Relaxed structures: Fm-3m Al(100) on Pnma NiGe(001)

7 cells of Al(100) on 3 of NiGe(001), with [01-3] along [1-10]; the film is strained by +2.5% and −3.8% in the plane and +0.9% along its normal. The learned potential PET-MAD placed the film on the substrate, for up to three pairs of terminations. DFT then relaxed up to 6 Å on each side of the interface, with the rest of the substrate held and the rest of the film rigid, and the same atoms of each slab alone.

The strained slab of Fm-3m Al(100) alone (Al42), relaxed in r2SCAN+rVV10:
42
Lattice="3.4257 5.3152 0 -6.8514 5.3152 0 0 0 24" pbc="T T F"
Al -1.148 1.358 7.031
Al 1.299 2.877 7.031
Al -2.616 3.636 7.031
Al -0.169 5.155 7.031
Al -4.084 5.914 7.031
Al -1.637 7.433 7.031
Al -3.106 9.711 7.031
Al -0.659 3.257 9.036
Al -4.574 4.016 9.036
Al 1.788 4.775 9.036
Al -2.127 5.535 9.036
Al -6.042 6.294 9.036
Al 0.32 7.053 9.036
Al -3.595 7.812 9.036
Al -1.148 1.359 11.024
Al 1.299 2.877 11.024
Al -2.616 3.636 11.024
Al -0.169 5.155 11.024
Al -4.085 5.914 11.024
Al -1.638 7.433 11.024
Al -3.106 9.711 11.024
Al -0.659 3.257 13.013
Al -4.574 4.016 13.013
Al 1.788 4.776 13.013
Al -2.127 5.535 13.013
Al -6.042 6.294 13.013
Al 0.32 7.054 13.013
Al -3.595 7.813 13.013
Al -1.149 1.358 15.037
Al 1.298 2.877 15.037
Al -2.618 3.636 15.037
Al -0.171 5.155 15.037
Al -4.086 5.914 15.037
Al -1.639 7.433 15.037
Al -3.107 9.711 15.037
Al -0.66 3.256 17.076
Al -4.575 4.016 17.076
Al 1.787 4.775 17.076
Al -2.128 5.534 17.076
Al -6.043 6.294 17.076
Al 0.319 7.053 17.076
Al -3.596 7.812 17.076
